Relaxed structures: amorphous SiO2/HfO2 with an oxide layer of 75% Nb and 25% Ra

Each slab has the added oxide between SiO2 below and HfO2 above. Learned potentials melted, quenched and relaxed it. DFT then relaxed only its middle, for up to 12 steps.

A slab (Hf24Nb6O113Ra2Si24), relaxed in r2SCAN:
169
Lattice="10.5 0 0 0 10.5 0 0 0 30" pbc="T T F"
O 4.651 5.591 5.326
O 7.371 4.934 5.354
O 6.246 7.569 5.54
O 1.428 1.684 5.601
O 9.384 2.866 5.595
O 2.756 3.813 5.562
Si 6.162 5.963 5.843
O 9.777 0.232 5.865
O 4.251 1.66 6.027
Si 3.29 5.213 6.144
Si 10.389 1.69 6.169
Si 2.782 2.344 6.25
O 6.855 2.518 6.205
Si 8.045 3.649 6.182
O 2.093 6.323 6.157
O 6.211 10.37 6.166
O 8.3 8.687 6.314
O 0.492 8.458 6.504
Si 6.706 8.83 6.486
Si 5.757 1.38 6.641
Si 9.676 9.382 6.749
Si 1.117 7.121 7.195
O 6.214 5.723 7.448
O 8.59 4.231 7.622
O 3.717 4.89 7.674
O 10.267 6.33 7.681
O 10.495 1.789 7.801
O 2.528 2.356 7.868
O 6.161 8.542 7.983
O 5.701 1.542 8.254
O 9.468 9.701 8.32
Si 9.78 4.975 8.447
O 0.676 4.146 8.486
Si 5.046 5.304 8.48
O 2.06 7.514 8.466
Si 1.121 2.605 8.642
O 4.679 6.719 9.206
Si 5.331 8.207 9.326
O 5.425 4.019 9.381
Si 5.697 2.434 9.582
O 4.514 9.597 9.63
Si 9.598 9.228 9.834
O 9.188 5.083 9.96
Si 1.707 7.743 10.017
O 1.321 2.249 10.227
O 8.784 7.864 10.192
O 0.647 8.973 10.202
O 7.166 2.372 10.309
O 4.557 1.688 10.495
O 1.1 6.343 10.516
O 6.227 8.033 10.646
O 8.893 10.404 10.682
Si 4.689 0.094 10.92
O 2.942 8.062 10.97
Si 7.617 7.685 11.319
O 6.237 0.038 11.411
Si 8.861 5.209 11.541
Si 1.413 2.64 11.83
O 7.565 6.152 11.791
Si 7.761 10.324 11.833
Si 7.467 2.577 11.885
O 1.31 4.242 11.99
O 4.185 4.99 11.959
Si 1.068 5.819 12.049
O 8.547 3.736 12.147
O 3.722 10.184 12.14
O 9.989 5.919 12.457
O 7.881 8.83 12.475
O 8.089 1.225 12.636
O 0.232 1.883 12.617
O 2.837 2.39 12.625
O 6.082 2.852 12.61
Nb 4.36 3.577 12.902
Nb 2.982 8.494 12.858
O 1.972 6.743 13.002
O 4.541 8.139 13.856
O 1.801 9.182 14.052
Nb 9.747 1.512 14.283
O 9.925 10.222 14.531
O 4.784 4.085 14.665
O 8.109 1.802 15.273
O 0.393 2.315 15.365
Si 4.839 8.014 15.442
Hf 0.311 8.665 15.523
O 6.34 8.267 15.822
O 4.345 6.498 15.877
O 5.325 1.152 16.129
O 9.194 7.803 16.068
O 1.484 7.024 16.159
Ra 2.625 1.585 16.366
Hf 5.521 4.823 16.362
O 3.783 8.791 16.444
Nb 6.955 1.428 16.767
O 6.998 3.548 16.982
O 0.714 9.737 17.099
O 4.103 3.888 17.286
Nb 2.898 7.124 17.294
Hf 7.689 8.105 17.308
O 7.417 10.187 17.289
O 6.986 6.044 17.396
O 4.391 6.352 18.481
O 9.384 3.283 18.599
Hf 7.723 4.534 18.641
O 2.376 8.35 18.599
O 6.326 1.784 18.706
O 2.009 5.785 18.745
Ra 4.799 9.995 18.74
O 9.642 0.664 18.779
O 1.974 3.251 18.817
O 9.346 5.835 18.841
O 9.274 8.535 18.852
Nb 0.375 9.831 19.002
O 2.129 0.462 19.059
Hf 3.716 4.407 19.148
O 6.545 8.102 19.127
Hf 0.369 4.491 19.273
O 5.777 4.462 19.566
Hf 5.599 6.803 20.224
Hf 9.175 1.878 20.341
Hf 9.344 7.172 20.346
Hf 1.969 1.927 20.374
O 3.967 2.55 20.361
Hf 2.351 7.251 20.394
Hf 6.097 2.49 20.501
O 7.834 3.453 20.544
O 0.63 8.431 20.487
O 4.101 8.189 20.637
O 0.351 3.142 20.764
O 7.53 6.193 20.806
O 0.399 0.566 20.904
O 7.448 0.859 20.924
O 3.746 5.626 20.896
O 0.454 5.874 20.856
O 2.213 1.772 22.523
O 5.707 1.771 22.517
O 9.216 1.774 22.515
O 2.213 7.021 22.52
O 5.71 7.022 22.52
O 9.214 7.025 22.517
O 2.211 4.499 22.713
O 5.708 4.5 22.709
O 9.21 4.502 22.71
O 2.213 9.748 22.711
O 5.709 9.75 22.715
O 9.213 9.754 22.711
Hf 0.464 0.37 23.004
Hf 3.961 0.368 23.009
Hf 7.461 0.367 23.002
Hf 0.46 5.619 23.003
Hf 3.959 5.62 23.005
Hf 7.46 5.619 23.003
Hf 2.21 3.035 24.105
Hf 5.709 3.033 24.098
Hf 9.21 3.033 24.098
Hf 2.211 8.284 24.103
Hf 5.71 8.283 24.104
Hf 9.212 8.286 24.099
O 0.461 1.744 24.475
O 3.962 1.745 24.477
O 7.462 1.744 24.468
O 0.458 4.185 24.529
O 3.961 4.186 24.531
O 7.458 4.183 24.524
O 0.461 6.996 24.471
O 3.96 6.994 24.475
O 7.462 6.994 24.471
O 0.461 9.437 24.529
O 3.959 9.435 24.535
O 7.461 9.435 24.528

A slab (Hf24Nb6O113Ra2Si24), relaxed in r2SCAN:
169
Lattice="10.5 0 0 0 10.5 0 0 0 30" pbc="T T F"
O 0.847 8.879 5.143
O 0.932 1.259 5.359
O 0.265 6.257 5.47
O 2.784 7.264 5.486
Si 1.23 7.497 5.913
Si 0.783 10.255 5.994
O 1.045 3.868 6.064
O 8.918 4.305 6.132
O 5.348 8.243 6.096
O 4.71 5.647 6.223
Si 4.135 7.156 6.342
Si 10.377 4.962 6.377
Si 1.398 2.364 6.488
O 9.794 10.191 6.591
O 8.168 1.87 6.714
O 2.973 2.084 6.789
O 4.761 0.127 6.88
O 6.418 3.913 6.91
O 2.071 10.156 7.013
Si 7.937 3.423 7.087
O 7.31 9.97 7.095
Si 5.804 9.42 7.164
Si 8.584 0.428 7.338
Si 3.33 0.616 7.419
Si 5.347 4.935 7.539
O 1.03 7.616 7.543
O 0.608 2.029 7.869
O 10.328 5.417 7.939
O 3.703 7.353 7.901
O 4.253 4.157 8.448
O 5.888 6.121 8.561
O 8.192 3.64 8.661
Si 0.256 6.779 8.708
O 5.713 8.797 8.667
O 9.165 0.664 8.859
O 3.46 0.611 9.026
Si 4.938 7.411 8.958
Si 0.026 1.456 9.23
O 9.49 7.61 9.374
O 1.326 6.616 9.886
Si 3.936 3.773 10.02
O 1.069 0.619 10.084
O 10.103 2.734 10.161
Si 8.494 3.158 10.18
O 2.397 3.287 10.189
Si 2.588 0.083 10.277
O 2.419 8.994 10.362
O 4.931 2.571 10.494
O 4.624 7.418 10.527
O 7.739 1.79 10.581
Si 9.185 8.119 10.925
Si 1.576 7.769 11.007
O 8.287 9.5 11.011
O 4.114 5 11.086
O 8.292 4.298 11.268
Si 7.623 0.438 11.502
O 6.006 0.332 11.636
O 3.368 0.684 11.558
O 0.174 8.359 11.572
Si 4.819 1.461 11.695
Si 4.002 6.489 11.703
O 8.522 6.893 11.749
Nb 1.227 3.26 11.76
O 0.356 4.733 11.83
O 2.506 7.009 12.069
Si 8.324 5.431 12.439
O 0.383 1.631 12.503
O 8.342 0.852 12.896
O 6.805 5.358 13.016
O 4.82 2.216 13.103
O 4.704 6.759 13.125
O 2.424 3.518 13.176
Si 9.752 1.288 13.579
O 9.204 5.176 13.799
Si 6.028 6.409 13.958
O 6.991 7.671 14.357
O 9.655 2.597 14.519
Nb 3.579 2.761 14.522
O 10.045 0.039 14.61
O 2.588 1.453 15.157
Nb 9.247 4.207 15.483
O 5.734 5.89 15.48
O 5.239 1.853 15.59
O 3.634 4.202 15.719
O 7.587 3.571 15.843
Hf 7.411 7.218 16.243
O 8.847 5.916 16.427
Nb 9.496 10.454 16.406
O 8.704 8.757 16.617
O 3.162 7.24 16.733
O 8.248 1.236 16.754
Nb 6.456 2.246 16.813
Ra 3.525 10.007 16.778
O 0.05 3.769 16.893
Hf 4.182 5.687 16.99
O 0.589 0.2 17.271
O 5.974 7.193 17.64
O 5.787 3.752 17.793
O 5.995 0.754 17.923
O 2.284 4.88 18.023
Ra 0.697 7.365 18.017
Nb 0.953 3.772 18.599
O 2.111 2.117 18.961
O 2.072 9.446 19.076
O 9.769 9.535 19.205
O 10.092 2.208 19.306
O 10.234 5.159 19.305
O 4.446 5.689 19.265
Hf 0.77 0.449 19.439
O 4.58 9.175 19.358
Hf 5.725 7.431 19.617
O 4.939 2.193 19.82
Hf 5.818 4.094 19.783
Hf 5.862 0.254 19.865
O 7.034 8.874 20
O 7.016 5.955 20.151
O 7.643 3.57 20.278
O 2.095 4.007 20.662
O 2.09 7.335 20.711
O 7.568 0.684 20.766
Hf 3.193 2.246 20.838
Hf 8.898 5.5 20.804
Hf 3.108 9.15 20.812
Hf 8.929 2.191 20.919
Hf 8.775 9.299 20.855
O 2.111 0.519 21.045
Hf 3.136 5.707 20.963
O 9.507 7.392 21.257
O 4.587 0.277 21.427
O 10.033 0.417 21.379
O 4.602 4.08 21.425
O 4.598 7.394 21.37
O 9.875 3.902 21.531
O 3.411 2.177 23.043
O 8.658 2.175 23.04
O 3.406 5.669 23.045
O 8.655 5.669 23.047
O 3.409 9.168 23.046
O 8.657 9.166 23.045
O 0.683 2.172 23.24
O 5.934 2.17 23.235
O 0.681 5.671 23.248
O 5.932 5.669 23.242
O 0.683 9.168 23.243
O 5.933 9.169 23.24
Hf 4.821 0.42 23.529
Hf 10.071 0.42 23.527
Hf 4.817 3.919 23.528
Hf 10.068 3.92 23.532
Hf 4.818 7.418 23.529
Hf 10.068 7.42 23.535
Hf 2.155 2.171 24.627
Hf 7.405 2.171 24.624
Hf 2.154 5.669 24.632
Hf 7.403 5.668 24.63
Hf 2.154 9.168 24.63
Hf 7.403 9.168 24.628
O 3.448 0.422 24.999
O 8.697 0.422 24.994
O 3.446 3.919 25.002
O 8.697 3.919 25.004
O 3.446 7.419 25
O 8.695 7.42 25.005
O 1.008 0.421 25.053
O 6.258 0.422 25.053
O 1.006 3.918 25.059
O 6.256 3.919 25.053
O 1.005 7.422 25.063
O 6.255 7.42 25.056
